Relaxed structures: amorphous Sn56Ga19Zn16In9 oxide

A learned potential made each cell by melting and quenching, and DFT then relaxed it at 0 K.

A cell of the glass, with its volume free (Ga7In3O63Sn21Zn6), relaxed in r2SCAN+rVV10:
100
Lattice="10.763 0 0 0 10.763 0 0 0 10.763" pbc="T T T"
Sn 2.393 2.464 0.36
O 4.098 3.67 0.416
O 9.817 3.782 0.428
O 5.554 6.188 0.378
O 0.087 7.122 0.404
O 7.013 8.641 0.373
O 0.589 1.522 0.5
O 9.522 10.038 0.502
O 2.873 7.558 0.727
Ga 3.369 10.085 0.869
In 5.52 2.113 1.039
O 6.958 3.717 0.987
O 8.277 6.412 0.976
Zn 10.214 5.474 1.075
O 1.551 9.763 1.124
Ga 8.357 0.627 1.153
O 3.583 1.131 1.205
Sn 3.617 5.633 1.151
Sn 9.236 8.211 1.202
O 6.549 0.217 1.377
O 1.551 3.705 1.638
Ga 10.493 2.721 1.847
Sn 6.626 5.529 1.986
Sn 6.264 9.188 2.327
O 4.214 9.265 2.332
Sn 1.787 8.065 2.372
O 9.094 1.577 2.543
O 4.79 5.103 2.73
O 2.251 6.062 2.726
O 10.235 4.659 2.826
O 10.599 7.974 2.771
O 8.315 9.203 2.791
O 6.276 7.314 3.043
O 5.638 2.187 3.372
Sn 1.44 4.337 3.58
O 0.521 2.464 3.659
O 7.463 4.833 3.653
O 5.938 10.035 4.144
Ga 6.95 3.139 4.19
O 2.183 8.765 4.232
O 10.639 10.364 4.18
O 3.139 0.65 4.358
O 8.821 6.87 4.369
Sn 9.575 8.672 4.417
O 3.089 3.707 4.462
Sn 9.882 1.419 4.632
Sn 9.35 5.004 4.602
Zn 4.393 5.197 4.64
Sn 3.931 9.654 4.718
Zn 6.95 7.159 4.834
O 8.699 3.039 4.906
Sn 4.258 2.147 5.002
O 0.536 5.44 5.04
O 5.718 3.72 5.539
Ga 1.134 10.096 5.637
O 8.45 0.634 5.927
O 8.04 8.713 5.916
O 3.456 6.195 5.982
Sn 6.72 10.237 6.01
O 5.099 8.729 6.128
O 0.542 1.079 6.215
O 5.374 0.872 6.252
O 6.279 6.28 6.322
O 10.616 8.758 6.273
O 8.711 5.058 6.593
Zn 1.732 5.658 6.576
O 2.702 9.921 6.59
O 3.519 2.423 6.936
O 0.849 3.816 7.028
Sn 6.731 4.557 7.249
Sn 4.673 7.071 7.337
Sn 1.669 2.074 7.575
Sn 9.182 9.01 7.73
Zn 5.053 1.783 8.013
O 6.822 2.733 7.952
Sn 10.075 4.688 8.013
O 7.309 10.215 8.026
In 8.397 1.354 8.133
O 0.533 6.219 8.197
O 5.077 5.207 8.286
O 3 7.632 8.317
Ga 2.665 9.549 8.42
O 9.902 10.687 8.572
O 9.536 2.987 8.735
O 5.906 7.936 8.714
O 1.86 0.516 8.907
O 2.298 3.033 9.24
Zn 3.76 4.276 9.186
O 7.842 5.069 9.163
O 8.804 7.733 9.159
O 0.983 8.907 9.207
In 5.978 9.962 9.716
O 5.38 1.206 9.774
Sn 1.604 7.091 9.763
Sn 7.079 6.865 9.91
O 3.888 9.675 9.894
O 2.494 5.399 10.229
Sn 0.413 10.572 10.228
O 8.12 1.57 10.348
Ga 8.231 3.448 10.329

A cell of the glass, with its volume free (Ga7In3O63Sn21Zn6), relaxed in r2SCAN+rVV10:
100
Lattice="10.7651 0 0 0 10.7651 0 0 0 10.7651" pbc="T T T"
O 4.201 5.311 0.049
O 3.517 0.464 0.115
O 0.291 1.85 0.382
O 0.271 7.205 0.398
Sn 9.062 6.662 0.56
O 5.208 8.091 0.695
Sn 1.4 8.779 0.66
O 6.423 10.571 0.707
Sn 2.232 2.14 0.812
O 1.601 4.354 0.755
Zn 10.424 3.825 0.967
O 7.213 5.792 1.093
O 10.65 9.91 1.236
O 6.426 3.042 1.287
Sn 4.583 9.957 1.322
Sn 7.534 1.397 1.389
O 3.851 3.112 1.528
O 8.31 8.257 1.709
Sn 3.26 5.079 1.799
O 9.036 2.982 2.036
O 2.809 9.013 2.018
O 9.612 5.593 2.217
Sn 6.414 7.48 2.194
O 8.948 0.534 2.414
Zn 7.763 4.449 2.505
O 4.85 6.186 2.522
O 4.114 0.726 2.561
O 2.002 6.411 2.684
O 1.541 1.997 2.781
Ga 5.113 2.575 2.862
Sn 9.646 9.492 2.967
O 5.38 9.109 3.057
Sn 10.282 1.878 3.315
O 6.47 1.271 3.37
O 0.366 8.12 3.362
O 3.533 4.391 3.717
Sn 0.151 6.031 3.679
O 6.318 3.898 3.818
O 0.532 4.085 3.845
Sn 2.48 8.027 3.867
O 6.899 6.674 4.03
O 10.754 0.025 4.075
O 8.132 9.354 4.214
Sn 4.81 10.728 4.243
Sn 5.22 5.52 4.384
Sn 2.212 3.098 4.493
O 4.221 2.108 4.72
O 3.014 9.731 4.797
Zn 7.402 2.124 4.853
O 9.231 2.51 4.874
O 3.906 7 4.966
O 9.521 6.475 5.078
Sn 8 7.806 5.333
Zn 1.418 10.7 5.356
O 1.348 6.869 5.503
O 1.273 1.816 5.669
O 5.798 10.34 5.827
O 2.171 4.25 6.164
O 4.838 4.859 6.248
Ga 4.933 2.975 6.306
Zn 10.318 2.303 6.453
O 6.624 2.351 6.607
Sn 2.994 6.04 6.584
Ga 10.457 6.96 6.745
O 6.607 7.638 6.724
O 9.33 8.499 6.736
O 0.891 9.961 7.085
O 9.172 1.018 7.397
O 3.616 2.333 7.394
Sn 5.406 9.211 7.353
O 9.172 5.807 7.57
O 3.678 7.714 7.601
Ga 9.84 10.058 7.58
Ga 2.09 3.417 7.92
O 0.185 3.381 7.973
O 3.718 10.257 8.068
Zn 7.471 6.582 8.209
O 0.883 7.26 8.163
Sn 2.093 8.933 8.325
O 6.749 10.558 8.32
Sn 7.475 1.652 8.388
O 2.66 5.171 8.465
Ga 9.496 4.332 8.589
O 5.913 5.687 8.928
Sn 3.987 1.228 9.048
O 7.916 3.524 9.012
O 5.692 8.505 9.148
O 5.689 2.192 9.389
O 9.543 9.786 9.373
O 2.495 2.465 9.583
Sn 4.62 6.977 9.792
O 8.175 7.492 9.78
In 1.275 5.882 9.856
O 1.358 10.024 9.858
In 7.496 9.454 9.992
O 2.71 7.711 10.103
O 10 5.053 10.237
O 8.435 1.117 10.349
In 6.083 4.147 10.299
Ga 10.255 0.306 10.516

A cell of the glass, with its volume free (Ga7In3O61Sn20Zn6), relaxed in r2SCAN+rVV10:
97
Lattice="10.7299 0 0 0 10.7299 0 0 0 10.7299" pbc="T T T"
O 4.767 3.618 0.07
O 1.465 3.685 0.169
O 3.529 1.251 0.535
O 6.57 5.417 0.624
Sn 8.22 6.625 0.625
O 7.156 2.673 0.731
O 6.018 0.307 0.831
O 4.03 6.67 0.96
O 8.718 0.127 1.092
O 1.332 7.196 1.185
Zn 2.182 10.672 1.235
O 9.982 2.76 1.39
O 0.337 9.905 1.41
Sn 5.009 2.097 1.555
Sn 4.978 5.053 1.77
O 8.759 5.219 2.066
O 3.412 9.348 2.079
Sn 1.593 3.525 2.162
Ga 2.791 7.616 2.258
Zn 10.467 8.177 2.3
Sn 10.267 0.871 2.399
O 1.443 1.553 2.383
Sn 8.164 3.35 2.42
O 3.581 3.676 2.44
O 8.545 7.746 2.356
Zn 7.209 10.664 2.547
O 6.062 3.427 2.797
O 5.995 6.25 3.054
O 8.517 1.588 3.26
O 0.72 4.804 3.333
O 4.93 1.038 3.355
O 1.189 8.154 3.605
Ga 3.981 10.158 3.603
Sn 8.085 6.256 3.729
O 3.225 6.451 3.682
O 10.482 10.551 4.03
O 8.199 4.278 4.344
O 7.468 10.086 4.306
O 4.899 8.78 4.519
Zn 5.385 2.824 4.591
Sn 1.134 6.343 4.589
O 9.792 6.773 4.748
Sn 5.009 6.718 4.773
O 2.637 10.56 4.757
Zn 8.97 0.44 5.226
O 5.555 4.736 5.332
O 7.053 7.072 5.256
Sn 0.985 9.503 5.365
O 1.789 2.375 5.516
Ga 6.088 9.821 5.497
O 6.94 1.877 5.706
O 9.629 2.211 6.004
O 1.431 5.098 6.136
In 8.719 8.122 6.061
Sn 8.078 3.471 6.166
O 1.52 7.658 6.163
O 9.947 9.692 6.295
Sn 3.032 1.119 6.379
O 4.88 0.165 6.479
O 4.421 2.675 6.467
O 4.051 6.521 6.55
Sn 0.474 3.372 6.551
O 7.191 9.423 6.848
O 9.491 4.608 7.039
O 1.633 10.578 7.049
Ga 5.853 1.646 7.212
Sn 4.843 4.717 7.206
Ga 2.284 6.268 7.454
O 6.623 3.571 7.712
O 8.564 7.28 7.949
O 3.161 4.581 8.214
O 0.83 3.03 8.445
Ga 9.595 5.877 8.397
O 3.133 1.262 8.601
O 0.662 6.175 8.661
In 7.178 8.664 8.695
O 5.733 5.811 8.752
Ga 1.539 10.721 8.87
O 5.944 1.163 9.019
O 0.435 9.123 9.031
O 2.976 7.201 9.061
O 5.091 9.061 9.115
O 8.633 2.47 9.343
O 8.349 10.267 9.296
Zn 2.944 3.243 9.601
Sn 4.359 0.061 9.828
In 6.897 4.121 9.768
Sn 4.833 7.182 9.911
O 0.264 0.851 10.014
O 8.857 5.167 9.955
Sn 1.234 7.556 9.99
Sn 10.478 2.841 10.083
O 2.616 9.786 10.156
Sn 7.547 1.051 10.327
Sn 9.912 9.814 10.443
O 6.788 7.816 10.538
O 9.773 7.781 10.697

A cell of the glass, with its volume free (Ga6In4O61Sn20Zn6), relaxed in r2SCAN+rVV10:
97
Lattice="10.6374 0 0 0 10.6374 0 0 0 10.6374" pbc="T T T"
Sn 10.304 7.205 0.118
O 1.112 0.658 0.192
O 5.746 7.158 0.214
O 2.26 3.668 0.344
Zn 7.16 8.66 0.335
O 8.479 6.16 0.473
O 9.694 3.501 0.673
In 4.28 5.673 0.994
O 6.091 10.179 0.952
O 4.947 2.159 1.086
In 7.118 1.497 1.405
O 0.447 5.99 1.535
O 0.504 8.763 1.491
O 3.457 10.172 1.488
Zn 0.752 3.941 1.574
Ga 1.672 10.292 1.568
Zn 8.732 4.724 1.845
O 8.835 0.834 2.348
O 7.121 3.468 2.394
O 3.352 7.053 2.379
O 8.073 8.51 2.378
Sn 4.981 9.991 2.663
O 4.13 4.599 2.758
Sn 9.67 9.699 2.779
Sn 4.509 2.635 2.956
In 1.334 7.147 2.984
O 0.841 0.154 3.174
O 10.357 3.596 3.21
O 5.962 1 3.302
O 2.673 2.161 3.402
O 8.38 5.64 3.587
Zn 9.631 1.864 3.807
Ga 4.062 6.151 3.882
Sn 7.457 7.413 3.914
O 5.745 8.647 3.879
O 10.461 8.189 3.958
O 5.906 6.06 4.145
Sn 6.989 4.226 4.197
O 3.708 10.343 4.279
O 1.469 5.538 4.519
O 9.13 10.453 4.683
Sn 2.032 0.835 4.758
O 5.242 3.121 4.81
Zn 7.254 0.624 4.865
Ga 0.254 4.139 4.871
O 3.293 7.562 4.948
O 7.951 2.513 5.042
O 0.408 2.183 5.39
O 8.303 7.922 5.659
Sn 4.626 9.18 5.658
Sn 10.113 9.025 5.789
O 1.3 9.913 5.929
O 3.981 5.184 5.958
O 7.025 4.884 6.136
O 9.614 4.441 6.189
Sn 2.176 6.447 6.227
O 6.416 10.175 6.178
O 2.66 1.998 6.407
O 5.731 7.716 6.466
Sn 4.207 3.189 6.615
Ga 5.593 5.928 6.572
O 0.391 7.403 6.617
Sn 7.96 3.28 6.934
O 3.776 10.165 7.103
Ga 0.656 2.019 7.267
O 1.468 4.925 7.257
Sn 7.316 8.726 7.369
O 9.147 9.63 7.546
O 5.963 2.791 7.613
In 9.83 5.958 7.577
O 3.059 7.55 7.648
O 9.32 2.038 7.745
Sn 2.199 9.426 8.01
O 0.944 0.411 8.225
O 8.119 6.983 8.271
O 5.523 5.986 8.409
O 3.719 3.826 8.517
O 8.279 4.329 8.708
O 0.921 2.925 8.906
O 6.156 8.928 8.992
Sn 1.976 4.774 9.209
Sn 4.504 7.6 9.172
O 0.729 8.574 9.238
Sn 10.096 10.101 9.342
O 0.205 5.804 9.415
O 3.806 1.411 9.481
Sn 9.089 2.642 9.704
Sn 5.216 2.874 9.689
Sn 7.118 5.829 9.696
O 3.38 9.152 9.676
O 3.127 6.237 10.023
Ga 2.112 1.955 10.072
O 7.077 2.206 10.065
O 9.066 0.763 10.284
O 9.012 8.714 10.412
Zn 4.543 10.5 10.368
O 5.796 4.554 10.616

A cell of the glass, with its volume free (Ga7In3O63Sn21Zn6), relaxed in r2SCAN+rVV10:
100
Lattice="10.7619 0 0 0 10.7619 0 0 0 10.7619" pbc="T T T"
O 9.431 6.074 0.037
O 1.35 5.625 0.16
O 10.103 0.502 0.31
O 6.732 5.051 0.284
Sn 5.219 6.361 0.59
O 8.935 3.128 0.687
Sn 5.472 0.62 0.935
O 3.596 7.532 0.946
O 0.548 2.751 1.009
In 10.488 4.721 1.231
Sn 7.025 3.388 1.297
O 4.035 4.736 1.285
O 0.179 7.887 1.414
Ga 2.345 2.232 1.612
O 7.92 8.591 1.632
O 2.308 9.83 1.583
O 3.912 1.322 2.002
Sn 10.222 1.266 2.131
O 6.931 1.535 2.173
O 5.226 9.793 2.161
Sn 2.109 7.984 2.313
O 5.989 6.693 2.394
Sn 9.598 8.529 2.816
O 1.255 1.089 2.938
Ga 3.276 4.827 2.977
O 2.03 6.159 3.034
Ga 3.481 10.47 2.958
O 7.202 4.301 3.103
O 9.28 10.526 3.088
O 2.251 3.333 3.188
O 10.139 5.164 3.189
Sn 6.422 8.494 3.155
O 9.239 2.337 3.569
O 3.311 8.751 3.776
Sn 7.645 1.076 4.044
Ga 6.079 5.764 4.049
O 0.483 8.258 3.989
O 8.301 7.668 4.096
O 6.812 10.028 4.342
Sn 8.857 4.245 4.373
O 4.461 4.955 4.386
Zn 0.677 6.149 4.433
O 3.301 0.634 4.613
O 6.036 1.992 4.737
O 5.569 7.575 4.745
Sn 1.764 1.958 4.775
O 7.414 5.435 5.336
Ga 3.887 8.383 5.502
O 0.525 0.4 5.572
Ga 0.543 9.293 5.625
O 1.815 5.341 5.799
O 10.02 5.556 5.805
O 8.315 0.481 5.923
O 3.332 2.896 5.858
Sn 4.654 1.358 5.99
O 8.564 3.121 6.021
O 0.509 2.97 6.073
Sn 8.63 6.988 6.234
Sn 3.662 4.848 6.318
O 2.166 8.838 6.31
O 4.952 9.902 6.278
O 9.731 8.656 6.422
Sn 7.019 9.811 6.371
O 3.832 6.875 6.7
In 9.956 1.469 6.802
Sn 7.15 3.997 7.125
O 7.077 7.993 7.069
O 5.43 4.948 7.243
Sn 0.614 4.704 7.297
O 6.025 2.205 7.39
O 3.613 0.864 7.671
O 8.061 5.759 7.829
Zn 2.277 7.807 7.92
In 5.458 6.976 8.114
O 2.522 4.142 8.178
O 0.738 6.524 8.25
O 6.502 10.402 8.271
Ga 4.563 10.205 8.37
O 8.934 1.128 8.64
Zn 2.517 1.974 8.724
O 4.032 8.495 8.708
O 0.725 1.163 8.754
O 10.457 3.9 8.886
Sn 6.98 1.506 9.05
O 7.721 3.407 8.958
O 4.354 5.835 9.596
O 9.53 8.728 9.612
Zn 0.237 10.198 9.633
Zn 8.186 5.186 9.679
O 1.463 8.706 9.674
Sn 10.131 2.229 9.911
Sn 0.157 7.205 10.101
O 6.379 7.6 10.054
Sn 2.911 4.633 10.175
O 4.33 10.692 10.199
Sn 7.766 8.959 10.417
O 2.817 2.694 10.545
O 5.916 2.321 10.645
Zn 3.24 9.117 10.609
O 7.203 0.062 10.673

A cell of the glass, with its volume free (Ga8In4O63Sn20Zn5), relaxed in r2SCAN+rVV10:
100
Lattice="10.7497 0 0 0 10.7497 0 0 0 10.7497" pbc="T T T"
Sn 3.503 6.409 0.224
O 5.794 2.536 0.315
Sn 0.665 8.688 0.345
Sn 8.525 10.406 0.251
Sn 8.854 6.572 0.449
Ga 6.598 4.095 0.738
O 4.259 0.311 0.758
O 8.328 1.525 0.818
O 4.358 8.188 0.937
Zn 3.928 2.627 0.953
O 5.016 5.169 0.953
O 10.743 6.731 1.256
O 6.866 9.877 1.296
O 2.039 2.987 1.35
O 9.625 9.133 1.402
In 6.066 1.026 1.71
Sn 6.223 7.994 1.753
Ga 3.331 9.715 1.77
O 1.77 8.637 1.98
O 2.698 5.876 2.054
O 7.821 6.746 2.161
O 7.566 3.866 2.366
O 10.386 0.727 2.641
O 10.507 3.435 2.605
Sn 8.922 2.218 2.687
O 2.595 0.544 2.796
Sn 1.203 1.924 2.798
O 4.576 3.178 2.751
Ga 4.263 5.032 2.823
O 5.173 6.64 3.125
Sn 1.221 6.888 3.057
O 7.422 1.14 3.296
Zn 9.96 9.689 3.337
Ga 7.847 5.378 3.382
O 3.944 9.232 3.49
O 6.569 8.648 3.729
O 5.161 0.713 3.775
O 9.513 5.507 4.109
O 0.132 8.175 4.19
Ga 3.398 0.003 4.445
O 1.302 5.329 4.38
Ga 4.92 2.541 4.465
O 1.329 2.715 4.63
Ga 10.6 4.028 4.609
Sn 6.784 10.442 4.577
Sn 4.827 7.864 4.707
O 9.278 2.553 4.77
O 4.173 4.588 4.767
O 8.846 10.262 4.836
O 7.039 5.977 4.907
O 2.646 7.47 4.855
O 1.771 10.452 5.401
O 3.732 1.566 5.527
O 6.266 3.07 5.611
Sn 2.723 5.549 5.82
O 5.228 9.501 5.888
In 8.929 6.191 6.029
Sn 1.105 8.604 5.957
Sn 9.082 1.098 6.183
Sn 5.935 4.945 6.229
O 4.659 6.574 6.334
Sn 2.037 2.028 6.376
O 7.098 0.452 6.451
O 10.34 4.659 6.542
O 10.047 7.747 6.778
O 0.157 1.943 7.095
O 2.52 3.906 7.059
O 1.921 6.715 7.239
O 9.913 10.388 7.341
O 7.555 5.485 7.438
O 8.394 2.397 7.646
O 7.168 8.174 7.62
Zn 6.433 2.398 7.659
Ga 9.87 3.426 7.844
Sn 6.078 9.937 7.787
O 1.455 9.092 7.869
O 2.456 0.862 7.959
O 5.469 4.131 8.054
Sn 9.025 8.758 8.224
Zn 3.128 8 8.405
O 5.406 0.979 8.486
Sn 0.716 0.125 8.648
Zn 3.721 4.038 8.69
In 0.748 6.07 8.792
O 4.414 9.372 8.788
In 6.503 6.384 8.998
O 4.431 6.547 9.195
O 7.746 10.144 9.163
O 10.606 4.261 9.337
O 9.708 7.117 9.415
Sn 3.745 0.416 9.522
O 3.207 2.422 9.816
O 10.177 9.663 9.78
O 0.139 1.625 9.857
O 2.37 4.895 9.916
O 1.902 7.438 10.065
Sn 1.311 3.142 10.27
O 1.954 10.252 10.338
O 7.753 5.046 10.409
O 7.191 7.65 10.612
